Relaxed surfaces of HfSiPt (F-43m)

Miller indices refer to the conventional cell with roughly a = 6.0 Å. A slab's termination, or an adsorbate's site, needn't be the most stable one. Unless it was free, the lattice is the bulk crystal's, which may come from another functional.

A (110) slab (4 Hf, 4 Pt and 4 Si atoms), relaxed in r2SCAN:
12
Lattice="4.2935 0 0 0 6.0719 0 0 0 21.4402" pbc="T T F"
Hf 0 5.996 7.44
Si 0 2.89 7.628
Pt 2.147 1.478 7.652
Si 2.147 0.051 9.624
Hf 2.147 3.136 9.653
Pt 0 4.665 9.651
Hf 0 0.1 11.787
Pt 2.147 1.629 11.79
Si 0 3.087 11.816
Pt 0 4.514 13.788
Si 2.147 5.926 13.812
Hf 2.147 2.96 14

A (110) slab with C added as an adsorbate (1 C, 8 Hf, 8 Pt and 8 Si atoms), relaxed in r2SCAN with the first 12 atoms held:
25
Lattice="4.2935 6.0719 0 -4.2935 6.0719 0 0 0 21.4402" pbc="T T F"
Hf 0 5.996 6.19
Hf 0 12.068 6.19
Si 0 2.89 6.378
Pt -2.147 7.55 6.402
Pt 2.147 7.55 6.402
Si 0 8.962 6.378
Hf -2.147 3.136 8.403
Hf 2.147 3.136 8.403
Pt 0 4.665 8.401
Si -2.147 6.123 8.374
Si 2.147 6.123 8.374
Pt 0 10.737 8.401
Hf 0.013 0.089 10.532
Pt 2.132 7.633 10.474
Pt -2.137 7.694 10.539
Si -0.022 3.054 10.596
Hf -0.014 6.136 10.564
Si 0.039 9.14 10.602
Pt 0.005 4.515 12.57
Pt 0.121 10.663 12.581
Si 2.163 5.963 12.699
Hf -2.088 9.171 12.67
Hf 2.196 8.754 12.812
Si -2.389 6.527 12.959
C -2.096 4.75 13.175

A (110) slab with C added as an adsorbate (1 C, 8 Hf, 8 Pt and 8 Si atoms), relaxed in r2SCAN with the first 12 atoms held:
25
Lattice="4.2935 6.0719 0 -4.2935 6.0719 0 0 0 21.4402" pbc="T T F"
Hf 0 5.996 6.19
Hf 0 12.068 6.19
Si 0 2.89 6.378
Pt -2.147 7.55 6.402
Pt 2.147 7.55 6.402
Si 0 8.962 6.378
Hf -2.147 3.136 8.403
Hf 2.147 3.136 8.403
Pt 0 4.665 8.401
Si -2.147 6.123 8.374
Si 2.147 6.123 8.374
Pt 0 10.737 8.401
Si -0.038 3.03 10.54
Pt 2.145 7.583 10.469
Pt -2.149 7.668 10.452
Si 0.043 9.104 10.538
Hf -4.261 6.092 10.601
Hf -0.037 6.091 10.609
Pt -0.013 4.361 12.582
C -2.108 6.965 12.575
Pt 0.027 10.44 12.578
Si 2.148 5.919 12.696
Hf -2.134 9.058 12.727
Hf 2.15 8.696 12.788
Si -2.141 5.3 13.079

A (110) slab with C added as an adsorbate (1 C, 8 Hf, 8 Pt and 8 Si atoms), relaxed in r2SCAN with the first 12 atoms held:
25
Lattice="4.2935 6.0719 0 -4.2935 6.0719 0 0 0 21.4402" pbc="T T F"
Hf 0 5.996 6.19
Hf 0 12.068 6.19
Si 0 2.89 6.378
Pt -2.147 7.55 6.402
Pt 2.147 7.55 6.402
Si 0 8.962 6.378
Hf -2.147 3.136 8.403
Hf 2.147 3.136 8.403
Pt 0 4.665 8.401
Si -2.147 6.123 8.374
Si 2.147 6.123 8.374
Pt 0 10.737 8.401
Si 0 2.996 10.466
Pt -2.13 7.665 10.501
Pt 2.13 7.665 10.501
Hf 0 0.051 10.563
Hf 0 6.122 10.632
Si 0 9.15 10.609
C 0 3.631 12.256
Pt 0 10.682 12.568
Hf -2.003 3.05 12.654
Hf 2.003 3.051 12.654
Si -2.285 6.261 12.851
Si 2.286 6.258 12.85
Pt 0 5.478 13.118

A (110) slab with C added as an adsorbate (1 C, 8 Hf, 8 Pt and 8 Si atoms), relaxed in r2SCAN with the first 12 atoms held:
25
Lattice="4.2935 6.0719 0 -4.2935 6.0719 0 0 0 21.4402" pbc="T T F"
Hf 0 5.996 6.19
Hf 0 12.068 6.19
Si 0 2.89 6.378
Pt -2.147 7.55 6.402
Pt 2.147 7.55 6.402
Si 0 8.962 6.378
Hf -2.147 3.136 8.403
Hf 2.147 3.136 8.403
Pt 0 4.665 8.401
Si -2.147 6.123 8.374
Si 2.147 6.123 8.374
Pt 0 10.737 8.401
Si 0.006 3.056 10.338
Hf 0.013 0.048 10.528
Pt 2.102 7.61 10.521
Pt -2.101 7.672 10.493
Hf -0.018 6.045 10.749
Si 0.017 9.107 10.689
Hf 1.621 3.427 12.501
Hf -1.569 3.249 12.55
Pt -0.019 10.651 12.569
Si -2.666 6.572 12.835
C 0.178 1.845 12.977
Si 2.979 6.663 13.024
Pt -0.429 5.491 13.225

A (110) slab (8 Hf, 8 Pt and 8 Si atoms), relaxed in r2SCAN with the first 12 atoms held:
24
Lattice="4.2935 6.0719 0 -4.2935 6.0719 0 0 0 21.4402" pbc="T T F"
Hf 0 5.996 6.19
Hf 0 12.068 6.19
Si 0 2.89 6.378
Pt -2.147 7.55 6.402
Pt 2.147 7.55 6.402
Si 0 8.962 6.378
Hf -2.147 3.136 8.403
Hf 2.147 3.136 8.403
Pt 0 4.665 8.401
Si -2.147 6.123 8.374
Si 2.147 6.123 8.374
Pt 0 10.737 8.401
Si 0 3.044 10.437
Hf 0 0.072 10.54
Pt -2.122 7.681 10.526
Pt 2.121 7.681 10.526
Si 0 9.141 10.648
Hf 0 6.071 10.678
Hf -1.863 3.335 12.524
Hf 1.863 3.334 12.524
Pt -0.001 10.713 12.559
Si -2.313 6.373 12.846
Si 2.312 6.373 12.846
Pt 0 5.429 13.14

A (110) slab with O added as an adsorbate (8 Hf, 1 O, 8 Pt and 8 Si atoms), relaxed in r2SCAN with the first 12 atoms held:
25
Lattice="4.2935 6.0719 0 -4.2935 6.0719 0 0 0 21.4402" pbc="T T F"
Hf 0 5.996 6.19
Hf 0 12.068 6.19
Si 0 2.89 6.378
Pt -2.147 7.55 6.402
Pt 2.147 7.55 6.402
Si 0 8.962 6.378
Hf -2.147 3.136 8.403
Hf 2.147 3.136 8.403
Pt 0 4.665 8.401
Si -2.147 6.123 8.374
Si 2.147 6.123 8.374
Pt 0 10.737 8.401
Hf 0.005 0.094 10.548
Hf -0.004 6.165 10.548
Pt 2.147 7.647 10.511
Si -0.012 3.076 10.56
Pt -2.146 7.702 10.561
Si 0.014 9.148 10.561
Pt 0.019 4.54 12.542
Si -2.146 5.805 12.521
Pt -0.018 10.613 12.541
Si 2.147 5.988 12.663
Hf 2.146 8.936 12.78
Hf -2.146 9.082 12.758
O 2.149 7.253 13.783

A (110) slab with O added as an adsorbate (8 Hf, 1 O, 8 Pt and 8 Si atoms, net moment 0.1 μB), relaxed in r2SCAN with the first 12 atoms held:
25
Lattice="4.2935 6.0719 0 -4.2935 6.0719 0 0 0 21.4402" pbc="T T F"
Hf 0 5.996 6.19
Hf 0 12.068 6.19
Si 0 2.89 6.378
Pt -2.147 7.55 6.402
Pt 2.147 7.55 6.402
Si 0 8.962 6.378
Hf -2.147 3.136 8.403
Hf 2.147 3.136 8.403
Pt 0 4.665 8.401
Si -2.147 6.123 8.374
Si 2.147 6.123 8.374
Pt 0 10.737 8.401
Hf 0.001 0.207 10.468
Si 0 9.223 10.499
Hf 0.001 6.116 10.585
Pt -2.085 7.7 10.558
Pt 2.086 7.699 10.558
Si 0 3.074 10.658
Pt 0 10.884 12.455
Pt 0.001 4.461 12.617
Si -2.079 5.822 12.569
Si 2.081 5.82 12.568
Hf 1.849 8.936 12.849
Hf -1.848 8.934 12.851
O 0.001 8.754 13.675
